Relaxed surfaces of WTa7Si16 (P3121)

Miller indices refer to the conventional cell with roughly a = 9.5 Å, c = 13.1 Å. A slab's termination, or an adsorbate's site, needn't be the most stable one. Unless it was free, the lattice is the bulk crystal's, which may come from another functional.

A (11-21) slab (96 Si, 42 Ta and 6 W atoms), relaxed in RPBE with the first 72 atoms held:
144
Lattice="16.3496 0 0 7.8471 14.3434 0 0 0 22.5543" pbc="T T F"
Si 4.657 3.519 9.718
Si 12.839 3.538 9.718
Ta 18.143 8.333 9.744
Si 8.586 10.69 9.718
Si 16.768 10.706 9.716
Ta 6.05 1.16 9.771
Ta 14.227 1.164 9.769
Si 11.348 5.967 9.821
Si 19.528 5.96 9.826
W 9.974 8.331 9.772
Si 15.284 13.141 9.822
Si 23.454 13.135 9.82
W 2.853 1.691 10.142
Si 9.569 4.131 10.131
Si 17.761 4.13 10.149
Si 8.24 6.426 10.141
Si 16.398 6.416 10.148
Ta 14.95 8.862 10.148
Si 13.501 11.307 10.149
Si 21.669 11.304 10.149
Si 12.139 13.594 10.145
Ta 11.043 1.678 10.162
Ta 6.752 8.87 10.154
Si 20.328 13.59 10.153
Si 7.121 3.446 10.462
Si 15.304 3.451 10.471
Ta 5.705 5.803 10.523
Ta 13.868 5.815 10.532
Si 11.038 10.601 10.464
Si 19.215 10.614 10.478
Ta 9.624 12.951 10.529
Ta 17.804 12.976 10.526
Si 8.542 0.994 10.569
Si 16.735 0.989 10.57
Si 12.443 8.158 10.576
Si 20.62 8.16 10.582
Ta 11.389 4.33 12.03
Ta 3.212 4.35 12.045
Si 10.01 6.709 11.973
Si 18.187 6.723 11.984
Ta 7.136 11.5 12.032
Ta 15.318 11.486 12.039
Si 13.922 13.874 11.974
Si 22.103 13.879 11.989
Si 4.585 1.957 12.065
Si 12.785 1.95 12.096
Si 8.524 9.122 12.073
Si 16.713 9.125 12.093
Si 2.814 0.131 12.391
Si 11.008 0.131 12.427
Si 1.481 2.415 12.398
Si 9.643 2.406 12.405
Ta 8.198 4.859 12.392
Ta 16.368 4.859 12.409
Si 6.743 7.308 12.407
Si 14.917 7.308 12.417
Si 5.369 9.577 12.415
Si 13.562 9.574 12.413
Ta 12.115 12.026 12.407
Ta 20.292 12.029 12.405
Si 4.286 6.633 12.74
Si 12.466 6.631 12.743
Si 8.207 13.791 12.729
Si 16.385 13.786 12.732
Ta 7.119 1.798 12.783
Ta 15.313 1.807 12.768
Si 5.706 4.151 12.836
Si 13.88 4.151 12.843
Ta 11.043 8.972 12.786
W 19.216 8.973 12.787
Si 9.625 11.317 12.833
Si 17.811 11.317 12.839
Si 7.526 0.449 7.498
Si 15.683 0.426 7.454
Si 11.363 7.631 7.491
Si 19.621 7.567 7.454
Si 5.969 2.826 7.617
Si 14.068 2.829 7.607
Si 9.841 9.957 7.616
Si 17.992 10.003 7.596
Ta 4.619 5.161 7.697
Ta 12.73 5.169 7.693
Ta 8.529 12.361 7.702
Ta 16.696 12.383 7.692
Si 4.296 0.826 7.793
Si 12.498 0.777 7.78
Si 2.797 3.252 7.822
Si 10.873 3.26 7.821
Si 8.326 7.913 7.765
Si 16.417 7.898 7.781
Si 14.869 10.535 7.825
Ta 9.69 5.662 7.949
Si 6.686 10.524 7.858
Ta 17.866 5.658 7.961
Ta 13.59 12.893 7.968
Ta 21.775 12.877 7.962
Si 1.78 0.301 8.178
Si 9.955 0.307 8.162
Si 7.177 4.959 8.188
Si 15.314 4.975 8.165
Si 5.715 7.421 8.167
Si 13.874 7.409 8.171
Si 11.077 12.14 8.185
Si 19.253 12.147 8.164
Ta 16.657 2.639 8.343
W 8.483 2.612 8.443
Ta 12.433 9.804 8.357
Ta 20.583 9.787 8.365
W 12.862 0.352 14.117
Ta 4.654 0.349 14.179
Ta 8.62 7.543 14.19
Ta 16.751 7.522 14.202
Si 11.429 2.621 14.393
Si 3.247 2.662 14.372
Si 9.956 5.11 14.394
Si 18.132 5.12 14.406
Si 7.183 9.825 14.394
Si 15.329 9.815 14.394
Si 13.888 12.256 14.406
Si 22.032 12.307 14.385
W 13.496 7.976 14.496
Ta 1.397 0.796 14.585
Ta 9.583 0.779 14.602
Ta 5.335 7.957 14.602
Si 6.815 5.727 14.713
Si 14.917 5.773 14.734
Si 10.688 12.911 14.714
Si 18.956 12.931 14.72
Si 8.304 3.102 14.777
Si 16.479 3.1 14.774
Si 12.273 10.238 14.79
Si 20.365 10.249 14.775
Si 5.728 2.721 14.945
Si 13.902 2.674 14.946
Ta 4.295 5.013 14.858
Ta 12.462 4.976 14.87
Si 17.843 9.859 14.944
Ta 8.195 12.182 14.862
Ta 16.412 12.169 14.861
Si 9.684 9.914 14.959
Si 7.066 0.17 15.089
Si 15.217 0.178 15.058
Si 11.059 7.331 15.096
Si 19.169 7.399 15.064

A (11-21) slab (96 Si, 42 Ta and 6 W atoms), relaxed in RPBE with the first 72 atoms held:
144
Lattice="16.3496 0 0 7.8471 14.3434 0 0 0 22.5543" pbc="T T F"
Si 7.526 0.449 6.248
Si 15.683 0.426 6.204
Si 11.363 7.631 6.241
Si 19.621 7.567 6.204
Si 17.992 10.003 6.346
Si 5.969 2.826 6.367
Si 14.068 2.829 6.357
Ta 4.619 5.161 6.447
Ta 12.73 5.169 6.443
Si 9.841 9.957 6.366
Ta 16.696 12.383 6.442
Si 4.296 0.826 6.543
Si 12.498 0.777 6.53
Si 8.326 7.913 6.515
Si 16.417 7.898 6.531
Ta 8.529 12.361 6.452
Si 2.797 3.252 6.572
Si 10.873 3.26 6.571
Si 6.686 10.524 6.608
Si 14.869 10.535 6.575
Ta 9.69 5.662 6.699
Ta 17.866 5.658 6.711
Ta 13.59 12.893 6.718
Ta 21.775 12.877 6.712
Si 1.78 0.301 6.928
Si 9.955 0.307 6.912
Si 7.177 4.959 6.938
Si 15.314 4.975 6.915
Si 5.715 7.421 6.917
Si 13.874 7.409 6.921
Si 11.077 12.14 6.935
Si 19.253 12.147 6.914
Ta 16.657 2.639 7.093
Ta 12.433 9.804 7.107
Ta 20.583 9.787 7.115
W 8.483 2.612 7.193
Ta 6.05 1.16 8.521
Ta 14.227 1.164 8.519
Si 4.657 3.519 8.468
Si 12.839 3.538 8.468
W 9.974 8.331 8.522
Ta 18.143 8.333 8.494
Si 8.586 10.69 8.468
Si 16.768 10.706 8.466
Si 11.348 5.967 8.571
Si 19.528 5.96 8.576
Si 15.284 13.141 8.572
Si 23.454 13.135 8.57
W 2.853 1.691 8.892
Ta 11.043 1.678 8.912
Si 9.569 4.131 8.881
Si 17.761 4.13 8.899
Si 8.24 6.426 8.891
Si 16.398 6.416 8.898
Ta 6.752 8.87 8.904
Ta 14.95 8.862 8.898
Si 13.501 11.307 8.899
Si 21.669 11.304 8.899
Si 12.139 13.594 8.895
Si 20.328 13.59 8.903
Si 7.121 3.446 9.212
Si 15.304 3.451 9.221
Si 11.038 10.601 9.214
Si 19.215 10.614 9.228
Si 8.542 0.994 9.319
Si 16.735 0.989 9.32
Ta 5.705 5.803 9.273
Ta 13.868 5.815 9.282
Si 12.443 8.158 9.326
Si 20.62 8.16 9.332
Ta 9.624 12.951 9.279
Ta 17.804 12.976 9.276
Si 9.994 6.72 10.746
Si 18.173 6.73 10.746
Ta 11.378 4.338 10.83
Ta 7.126 11.505 10.839
Ta 15.314 11.507 10.844
Si 13.912 13.885 10.751
Si 22.076 13.895 10.763
Si 4.545 1.971 10.868
Si 12.753 1.964 10.874
Ta 3.207 4.36 10.859
Si 8.486 9.141 10.874
Si 16.676 9.138 10.888
Si 2.799 0.125 11.156
Si 10.976 0.126 11.173
Si 1.492 2.411 11.233
Si 6.732 7.296 11.175
Si 14.899 7.295 11.163
Si 13.582 9.574 11.232
Si 9.664 2.398 11.254
Ta 8.255 4.839 11.26
Ta 16.416 4.855 11.284
Si 5.386 9.559 11.254
Ta 12.16 12.024 11.271
Ta 20.338 11.997 11.263
Si 12.435 6.634 11.448
Si 8.178 13.805 11.449
Ta 7.118 1.807 11.509
Ta 15.307 1.82 11.501
Si 4.265 6.653 11.458
Ta 11.041 8.973 11.52
W 19.212 8.981 11.48
Si 16.363 13.801 11.466
Si 5.739 4.148 11.592
Si 13.907 4.146 11.605
Si 9.655 11.314 11.61
Si 17.841 11.317 11.59
W 12.852 0.348 12.881
Ta 4.652 0.34 12.951
Ta 8.619 7.533 12.96
Ta 16.742 7.511 12.96
Si 11.445 2.613 13.182
Si 3.256 2.652 13.17
Si 9.979 5.114 13.215
Si 18.149 5.128 13.231
Si 7.196 9.817 13.189
Si 15.333 9.807 13.179
Si 13.908 12.268 13.221
Si 22.051 12.319 13.197
W 13.497 7.952 13.252
Ta 1.4 0.771 13.353
Ta 9.593 0.756 13.373
Ta 5.34 7.932 13.371
Si 6.82 5.72 13.492
Si 14.916 5.77 13.506
Si 20.349 10.209 13.543
Si 10.694 12.902 13.497
Si 18.959 12.922 13.488
Si 8.293 3.063 13.566
Si 16.468 3.066 13.564
Ta 4.306 5.017 13.604
Ta 12.474 4.978 13.624
Si 12.263 10.214 13.56
Ta 8.203 12.186 13.619
Ta 16.423 12.169 13.611
Si 5.75 2.711 13.703
Si 13.92 2.67 13.706
Si 17.86 9.847 13.688
Si 9.703 9.9 13.727
Si 7.076 0.2 13.842
Si 15.219 0.204 13.805
Si 11.067 7.347 13.842
Si 19.175 7.423 13.8

A (11-21) slab with H added as an adsorbate (1 H, 96 Si, 42 Ta and 6 W atoms), relaxed in RPBE with the first 72 atoms held:
145
Lattice="16.3496 0 0 7.8471 14.3434 0 0 0 22.5543" pbc="T T F"
Si 7.066 0.17 6.215
Si 15.217 0.178 6.246
Si 11.059 7.331 6.208
Si 19.169 7.399 6.24
Si 9.684 9.914 6.345
Si 5.728 2.721 6.359
Si 13.902 2.674 6.359
Ta 4.295 5.013 6.447
Ta 12.462 4.976 6.434
Si 17.843 9.859 6.361
Ta 8.195 12.182 6.443
Ta 16.412 12.169 6.443
Si 8.304 3.102 6.527
Si 16.479 3.1 6.531
Si 12.273 10.238 6.515
Si 20.365 10.249 6.529
Si 6.815 5.727 6.591
Si 14.917 5.773 6.571
Si 10.688 12.911 6.59
Si 18.956 12.931 6.584
Ta 1.397 0.796 6.719
Ta 9.583 0.779 6.702
Ta 5.335 7.957 6.702
W 13.496 7.976 6.808
Si 11.429 2.621 6.911
Si 3.247 2.662 6.933
Si 9.956 5.11 6.91
Si 18.132 5.12 6.899
Si 7.183 9.825 6.911
Si 15.329 9.815 6.91
Si 13.888 12.256 6.898
Si 22.032 12.307 6.919
Ta 4.654 0.349 7.126
Ta 8.62 7.543 7.114
Ta 16.751 7.522 7.103
W 12.862 0.352 7.187
Ta 7.119 1.798 8.521
Ta 15.313 1.807 8.536
Si 5.706 4.151 8.468
Si 13.88 4.151 8.461
Ta 11.043 8.972 8.518
W 19.216 8.973 8.517
Si 9.625 11.317 8.471
Si 17.811 11.317 8.465
Si 4.286 6.633 8.564
Si 12.466 6.631 8.561
Si 8.207 13.791 8.575
Si 16.385 13.786 8.572
Si 2.814 0.131 8.913
Si 11.008 0.131 8.877
Si 1.481 2.415 8.906
Si 9.643 2.406 8.899
Ta 8.198 4.859 8.912
Ta 16.368 4.859 8.896
Si 6.743 7.308 8.897
Si 14.917 7.308 8.887
Si 5.369 9.577 8.889
Si 13.562 9.574 8.891
Ta 12.115 12.026 8.897
Ta 20.292 12.029 8.899
Si 4.585 1.957 9.239
Si 12.785 1.95 9.208
Si 8.524 9.122 9.231
Si 16.713 9.125 9.211
Ta 11.389 4.33 9.274
Ta 3.212 4.35 9.259
Si 10.01 6.709 9.332
Si 18.187 6.723 9.32
Ta 7.136 11.5 9.273
Ta 15.318 11.486 9.265
Si 13.922 13.874 9.33
Si 22.103 13.879 9.315
Si 12.44 8.171 10.743
Si 20.619 8.174 10.744
Si 8.541 1.023 10.758
Si 16.732 1.005 10.762
Ta 5.698 5.811 10.829
Ta 13.862 5.827 10.829
Ta 9.624 12.964 10.806
Ta 17.807 12.993 10.827
Si 7.118 3.476 10.861
Si 15.304 3.494 10.886
Si 11.051 10.638 10.89
Si 19.226 10.66 10.882
Ta 11.045 1.624 11.243
Si 17.777 4.129 11.175
Si 9.584 4.153 11.165
Si 8.24 6.41 11.245
Si 13.521 11.334 11.17
Si 21.696 11.321 11.177
Si 12.131 13.583 11.246
Si 20.333 13.564 11.25
W 2.845 1.632 11.251
Si 16.4 6.388 11.26
Ta 6.744 8.82 11.277
Ta 14.919 8.819 11.295
Ta 6.039 1.168 11.511
Ta 14.214 1.176 11.508
Si 11.34 5.993 11.457
Si 19.529 5.983 11.459
W 9.97 8.339 11.473
Ta 18.144 8.342 11.528
Si 15.285 13.169 11.457
Si 23.467 13.177 11.475
Si 4.638 3.481 11.598
Si 12.823 3.514 11.595
Si 8.578 10.669 11.603
Si 16.749 10.686 11.604
W 8.485 2.616 12.869
Ta 16.662 2.626 12.976
Ta 12.451 9.801 12.958
Ta 20.592 9.779 12.954
Si 7.169 4.938 13.147
Si 11.072 12.125 13.144
Si 1.756 0.262 13.153
Si 9.942 0.292 13.2
Si 15.312 4.95 13.19
Si 5.677 7.395 13.19
Si 13.848 7.386 13.205
Si 19.258 12.127 13.19
Ta 17.88 5.641 13.364
Ta 9.693 5.657 13.366
Ta 13.602 12.876 13.355
Ta 21.799 12.854 13.37
Si 4.321 0.806 13.53
Si 2.793 3.246 13.501
Si 10.865 3.262 13.502
Si 8.349 7.927 13.534
Si 6.701 10.506 13.462
Si 14.876 10.537 13.517
Si 12.538 0.76 13.564
Ta 4.605 5.145 13.616
Ta 12.714 5.157 13.618
Si 16.458 7.898 13.551
Ta 16.693 12.377 13.622
Si 5.963 2.799 13.693
Si 14.065 2.8 13.718
Si 9.854 9.928 13.68
Si 17.992 9.975 13.715
Si 15.618 0.447 13.843
Si 7.503 0.453 13.8
Si 11.329 7.64 13.805
Ta 8.545 12.332 13.756
Si 19.584 7.571 13.852
H 9.181 12.405 15.452

A (11-21) slab with H added as an adsorbate (1 H, 96 Si, 42 Ta and 6 W atoms), relaxed in RPBE with the first 72 atoms held:
145
Lattice="16.3496 0 0 7.8471 14.3434 0 0 0 22.5543" pbc="T T F"
Si 7.526 0.449 6.248
Si 15.683 0.426 6.204
Si 11.363 7.631 6.241
Si 19.621 7.567 6.204
Si 17.992 10.003 6.346
Si 5.969 2.826 6.367
Si 14.068 2.829 6.357
Ta 4.619 5.161 6.447
Ta 12.73 5.169 6.443
Si 9.841 9.957 6.366
Ta 16.696 12.383 6.442
Si 4.296 0.826 6.543
Si 12.498 0.777 6.53
Si 8.326 7.913 6.515
Si 16.417 7.898 6.531
Ta 8.529 12.361 6.452
Si 2.797 3.252 6.572
Si 10.873 3.26 6.571
Si 6.686 10.524 6.608
Si 14.869 10.535 6.575
Ta 9.69 5.662 6.699
Ta 17.866 5.658 6.711
Ta 13.59 12.893 6.718
Ta 21.775 12.877 6.712
Si 1.78 0.301 6.928
Si 9.955 0.307 6.912
Si 7.177 4.959 6.938
Si 15.314 4.975 6.915
Si 5.715 7.421 6.917
Si 13.874 7.409 6.921
Si 11.077 12.14 6.935
Si 19.253 12.147 6.914
Ta 16.657 2.639 7.093
Ta 12.433 9.804 7.107
Ta 20.583 9.787 7.115
W 8.483 2.612 7.193
Ta 6.05 1.16 8.521
Ta 14.227 1.164 8.519
Si 4.657 3.519 8.468
Si 12.839 3.538 8.468
W 9.974 8.331 8.522
Ta 18.143 8.333 8.494
Si 8.586 10.69 8.468
Si 16.768 10.706 8.466
Si 11.348 5.967 8.571
Si 19.528 5.96 8.576
Si 15.284 13.141 8.572
Si 23.454 13.135 8.57
W 2.853 1.691 8.892
Ta 11.043 1.678 8.912
Si 9.569 4.131 8.881
Si 17.761 4.13 8.899
Si 8.24 6.426 8.891
Si 16.398 6.416 8.898
Ta 6.752 8.87 8.904
Ta 14.95 8.862 8.898
Si 13.501 11.307 8.899
Si 21.669 11.304 8.899
Si 12.139 13.594 8.895
Si 20.328 13.59 8.903
Si 7.121 3.446 9.212
Si 15.304 3.451 9.221
Si 11.038 10.601 9.214
Si 19.215 10.614 9.228
Si 8.542 0.994 9.319
Si 16.735 0.989 9.32
Ta 5.705 5.803 9.273
Ta 13.868 5.815 9.282
Si 12.443 8.158 9.326
Si 20.62 8.16 9.332
Ta 9.624 12.951 9.279
Ta 17.804 12.976 9.276
Si 9.996 6.718 10.743
Si 18.18 6.726 10.745
Ta 3.207 4.346 10.818
Ta 11.383 4.338 10.824
Ta 7.125 11.504 10.836
Ta 15.315 11.505 10.841
Si 13.912 13.882 10.752
Si 22.076 13.893 10.763
Si 4.546 1.968 10.871
Si 12.754 1.963 10.874
Si 8.482 9.139 10.876
Si 16.675 9.136 10.889
Si 2.795 0.126 11.156
Si 10.974 0.126 11.174
Si 1.493 2.414 11.236
Si 6.724 7.292 11.18
Si 14.902 7.295 11.163
Si 13.582 9.574 11.233
Si 9.663 2.4 11.254
Ta 8.248 4.846 11.261
Ta 16.415 4.858 11.287
Si 5.386 9.553 11.257
Ta 12.158 12.028 11.275
Ta 20.337 11.996 11.264
Si 12.437 6.635 11.448
Si 8.176 13.805 11.449
Ta 7.117 1.803 11.503
Ta 15.305 1.817 11.498
Si 4.251 6.642 11.476
Ta 11.038 8.971 11.519
W 19.21 8.979 11.481
Si 16.364 13.8 11.47
Si 5.726 4.147 11.611
Si 13.908 4.146 11.602
Si 9.653 11.314 11.611
Si 17.842 11.317 11.594
W 12.852 0.347 12.881
Ta 4.649 0.337 12.95
Ta 8.624 7.533 12.955
Ta 16.749 7.507 12.953
Si 11.445 2.613 13.18
Si 3.261 2.662 13.154
Si 9.991 5.116 13.195
Si 18.188 5.119 13.183
Si 7.199 9.816 13.191
Si 15.341 9.804 13.175
Si 13.917 12.27 13.215
Si 22.052 12.318 13.194
W 13.5 7.951 13.252
Ta 1.403 0.776 13.352
Ta 9.59 0.764 13.373
Ta 5.339 7.934 13.374
Si 16.475 3.074 13.547
Si 6.821 5.713 13.476
Si 14.916 5.767 13.502
Si 20.35 10.21 13.54
Si 10.69 12.901 13.503
Si 18.959 12.924 13.497
Si 8.283 3.072 13.554
Ta 12.475 4.976 13.629
Si 12.263 10.214 13.554
Ta 8.203 12.185 13.623
Ta 16.426 12.169 13.619
Si 5.757 2.699 13.694
Si 13.922 2.669 13.703
Si 17.861 9.843 13.699
Si 9.702 9.897 13.728
Si 7.073 0.208 13.848
Si 15.221 0.199 13.802
Ta 4.313 4.996 13.766
Si 11.069 7.346 13.841
Si 19.176 7.453 13.8
H 3.939 4.546 15.481

A (11-21) slab with H added as an adsorbate (1 H, 96 Si, 42 Ta and 6 W atoms), relaxed in RPBE with the first 72 atoms held:
145
Lattice="16.3496 0 0 7.8471 14.3434 0 0 0 22.5543" pbc="T T F"
Si 7.526 0.449 6.248
Si 15.683 0.426 6.204
Si 11.363 7.631 6.241
Si 19.621 7.567 6.204
Si 17.992 10.003 6.346
Si 5.969 2.826 6.367
Si 14.068 2.829 6.357
Ta 4.619 5.161 6.447
Ta 12.73 5.169 6.443
Si 9.841 9.957 6.366
Ta 16.696 12.383 6.442
Si 4.296 0.826 6.543
Si 12.498 0.777 6.53
Si 8.326 7.913 6.515
Si 16.417 7.898 6.531
Ta 8.529 12.361 6.452
Si 2.797 3.252 6.572
Si 10.873 3.26 6.571
Si 6.686 10.524 6.608
Si 14.869 10.535 6.575
Ta 9.69 5.662 6.699
Ta 17.866 5.658 6.711
Ta 13.59 12.893 6.718
Ta 21.775 12.877 6.712
Si 1.78 0.301 6.928
Si 9.955 0.307 6.912
Si 7.177 4.959 6.938
Si 15.314 4.975 6.915
Si 5.715 7.421 6.917
Si 13.874 7.409 6.921
Si 11.077 12.14 6.935
Si 19.253 12.147 6.914
Ta 16.657 2.639 7.093
Ta 12.433 9.804 7.107
Ta 20.583 9.787 7.115
W 8.483 2.612 7.193
Ta 6.05 1.16 8.521
Ta 14.227 1.164 8.519
Si 4.657 3.519 8.468
Si 12.839 3.538 8.468
W 9.974 8.331 8.522
Ta 18.143 8.333 8.494
Si 8.586 10.69 8.468
Si 16.768 10.706 8.466
Si 11.348 5.967 8.571
Si 19.528 5.96 8.576
Si 15.284 13.141 8.572
Si 23.454 13.135 8.57
W 2.853 1.691 8.892
Ta 11.043 1.678 8.912
Si 9.569 4.131 8.881
Si 17.761 4.13 8.899
Si 8.24 6.426 8.891
Si 16.398 6.416 8.898
Ta 6.752 8.87 8.904
Ta 14.95 8.862 8.898
Si 13.501 11.307 8.899
Si 21.669 11.304 8.899
Si 12.139 13.594 8.895
Si 20.328 13.59 8.903
Si 7.121 3.446 9.212
Si 15.304 3.451 9.221
Si 11.038 10.601 9.214
Si 19.215 10.614 9.228
Si 8.542 0.994 9.319
Si 16.735 0.989 9.32
Ta 5.705 5.803 9.273
Ta 13.868 5.815 9.282
Si 12.443 8.158 9.326
Si 20.62 8.16 9.332
Ta 9.624 12.951 9.279
Ta 17.804 12.976 9.276
Si 9.992 6.72 10.745
Si 18.174 6.731 10.743
Ta 11.384 4.343 10.844
Ta 7.123 11.506 10.838
Ta 15.318 11.504 10.836
Si 13.913 13.884 10.75
Si 22.074 13.897 10.761
Si 4.546 1.969 10.868
Si 12.755 1.964 10.874
Ta 3.207 4.358 10.855
Si 8.484 9.143 10.877
Si 16.672 9.132 10.891
Si 2.799 0.124 11.157
Si 10.976 0.129 11.173
Si 1.498 2.407 11.23
Si 6.724 7.295 11.174
Si 14.886 7.291 11.193
Si 13.583 9.574 11.244
Si 9.666 2.398 11.256
Ta 8.253 4.842 11.265
Ta 16.419 4.853 11.267
Si 5.383 9.559 11.255
Ta 12.16 12.027 11.277
Ta 20.336 11.997 11.262
Si 8.176 13.806 11.448
Ta 7.118 1.807 11.509
Ta 15.309 1.82 11.502
Si 12.428 6.632 11.458
Si 4.262 6.651 11.459
Ta 11.034 8.977 11.504
W 19.211 8.98 11.484
Si 16.364 13.8 11.468
Si 5.739 4.148 11.593
Si 13.92 4.153 11.612
Si 9.653 11.322 11.605
Si 17.841 11.315 11.594
Ta 4.653 0.339 12.95
W 12.853 0.347 12.879
Ta 8.608 7.529 12.954
Ta 16.757 7.498 12.962
Si 3.258 2.648 13.167
Si 11.444 2.615 13.197
Si 9.981 5.117 13.217
Si 18.145 5.12 13.231
Si 7.192 9.819 13.186
Si 15.329 9.815 13.168
Si 13.92 12.274 13.208
Si 22.049 12.321 13.195
W 13.473 7.98 13.335
Ta 1.4 0.77 13.351
Ta 9.595 0.758 13.372
Ta 5.336 7.934 13.369
Si 6.811 5.718 13.495
Si 14.943 5.758 13.528
Si 20.344 10.212 13.542
Si 10.695 12.895 13.496
Si 18.96 12.921 13.488
Si 8.292 3.064 13.566
Si 16.475 3.076 13.553
Ta 4.303 5.012 13.609
Ta 12.477 4.975 13.623
Si 12.225 10.233 13.55
Ta 8.198 12.189 13.619
Ta 16.424 12.169 13.62
Si 5.752 2.709 13.704
Si 13.918 2.669 13.702
Si 17.851 9.84 13.691
Si 9.699 9.88 13.719
Si 7.078 0.2 13.841
Si 15.218 0.202 13.803
Si 11.043 7.381 13.827
Si 19.177 7.415 13.805
H 13.929 8.037 15.028

A (11-21) slab with N added as an adsorbate (1 N, 96 Si, 42 Ta and 6 W atoms), relaxed in RPBE with the first 72 atoms held:
145
Lattice="16.3496 0 0 7.8471 14.3434 0 0 0 22.5543" pbc="T T F"
Si 7.066 0.17 6.215
Si 15.217 0.178 6.246
Si 11.059 7.331 6.208
Si 19.169 7.399 6.24
Si 9.684 9.914 6.345
Si 5.728 2.721 6.359
Si 13.902 2.674 6.359
Ta 4.295 5.013 6.447
Ta 12.462 4.976 6.434
Si 17.843 9.859 6.361
Ta 8.195 12.182 6.443
Ta 16.412 12.169 6.443
Si 8.304 3.102 6.527
Si 16.479 3.1 6.531
Si 12.273 10.238 6.515
Si 20.365 10.249 6.529
Si 6.815 5.727 6.591
Si 14.917 5.773 6.571
Si 10.688 12.911 6.59
Si 18.956 12.931 6.584
Ta 1.397 0.796 6.719
Ta 9.583 0.779 6.702
Ta 5.335 7.957 6.702
W 13.496 7.976 6.808
Si 11.429 2.621 6.911
Si 3.247 2.662 6.933
Si 9.956 5.11 6.91
Si 18.132 5.12 6.899
Si 7.183 9.825 6.911
Si 15.329 9.815 6.91
Si 13.888 12.256 6.898
Si 22.032 12.307 6.919
Ta 4.654 0.349 7.126
Ta 8.62 7.543 7.114
Ta 16.751 7.522 7.103
W 12.862 0.352 7.187
Ta 7.119 1.798 8.521
Ta 15.313 1.807 8.536
Si 5.706 4.151 8.468
Si 13.88 4.151 8.461
Ta 11.043 8.972 8.518
W 19.216 8.973 8.517
Si 9.625 11.317 8.471
Si 17.811 11.317 8.465
Si 4.286 6.633 8.564
Si 12.466 6.631 8.561
Si 8.207 13.791 8.575
Si 16.385 13.786 8.572
Si 2.814 0.131 8.913
Si 11.008 0.131 8.877
Si 1.481 2.415 8.906
Si 9.643 2.406 8.899
Ta 8.198 4.859 8.912
Ta 16.368 4.859 8.896
Si 6.743 7.308 8.897
Si 14.917 7.308 8.887
Si 5.369 9.577 8.889
Si 13.562 9.574 8.891
Ta 12.115 12.026 8.897
Ta 20.292 12.029 8.899
Si 4.585 1.957 9.239
Si 12.785 1.95 9.208
Si 8.524 9.122 9.231
Si 16.713 9.125 9.211
Ta 11.389 4.33 9.274
Ta 3.212 4.35 9.259
Si 10.01 6.709 9.332
Si 18.187 6.723 9.32
Ta 7.136 11.5 9.273
Ta 15.318 11.486 9.265
Si 13.922 13.874 9.33
Si 22.103 13.879 9.315
Si 8.537 1.009 10.745
Si 12.437 8.166 10.742
Si 20.628 8.176 10.746
Si 16.723 1.024 10.767
Ta 5.702 5.814 10.837
Ta 13.879 5.844 10.807
Ta 17.801 12.98 10.805
Si 7.12 3.475 10.851
Si 15.293 3.496 10.895
Si 11.044 10.636 10.887
Si 19.229 10.662 10.883
Ta 9.608 12.974 10.855
W 2.847 1.634 11.247
Ta 11.041 1.634 11.22
Si 9.607 4.115 11.215
Si 17.776 4.141 11.168
Si 13.519 11.329 11.16
Si 21.69 11.341 11.184
Si 12.132 13.58 11.247
Si 20.311 13.583 11.24
Si 8.25 6.382 11.259
Si 16.41 6.391 11.254
Ta 6.753 8.813 11.284
Ta 14.925 8.813 11.29
Ta 6.035 1.162 11.51
Ta 14.196 1.178 11.536
Si 11.359 5.978 11.481
Si 19.533 5.986 11.456
W 9.958 8.337 11.463
Ta 18.153 8.343 11.525
Si 15.286 13.157 11.454
Si 23.445 13.179 11.464
Si 4.639 3.481 11.59
Si 12.824 3.535 11.615
Si 8.563 10.666 11.586
Si 16.75 10.679 11.598
W 8.439 2.555 12.876
Ta 12.456 9.811 12.948
Ta 16.68 2.653 12.977
Ta 20.6 9.784 12.959
Si 1.781 0.312 13.212
Si 9.911 0.265 13.157
Si 7.201 4.917 13.155
Si 15.321 4.986 13.202
Si 5.709 7.4 13.211
Si 13.839 7.389 13.206
Si 11.079 12.125 13.184
Si 19.256 12.139 13.17
Ta 17.889 5.649 13.362
Ta 13.607 12.848 13.352
Ta 21.772 12.914 13.362
Si 4.343 0.778 13.549
Si 2.804 3.266 13.486
Ta 9.751 5.602 13.453
Si 16.465 7.902 13.544
Si 14.888 10.513 13.508
Si 6.674 10.554 13.481
Si 12.455 0.904 13.629
Ta 4.618 5.149 13.606
Si 8.377 7.897 13.567
Ta 8.522 12.371 13.593
Ta 16.689 12.357 13.621
Si 5.936 2.789 13.683
Si 14.123 2.818 13.737
Ta 12.697 5.15 13.675
Si 11.328 7.667 13.742
Si 9.835 9.92 13.676
Si 18.005 9.976 13.711
Si 7.493 0.415 13.814
Si 10.744 2.821 13.841
Si 15.655 0.459 13.851
Si 19.599 7.574 13.853
N 11.058 4.384 14.582
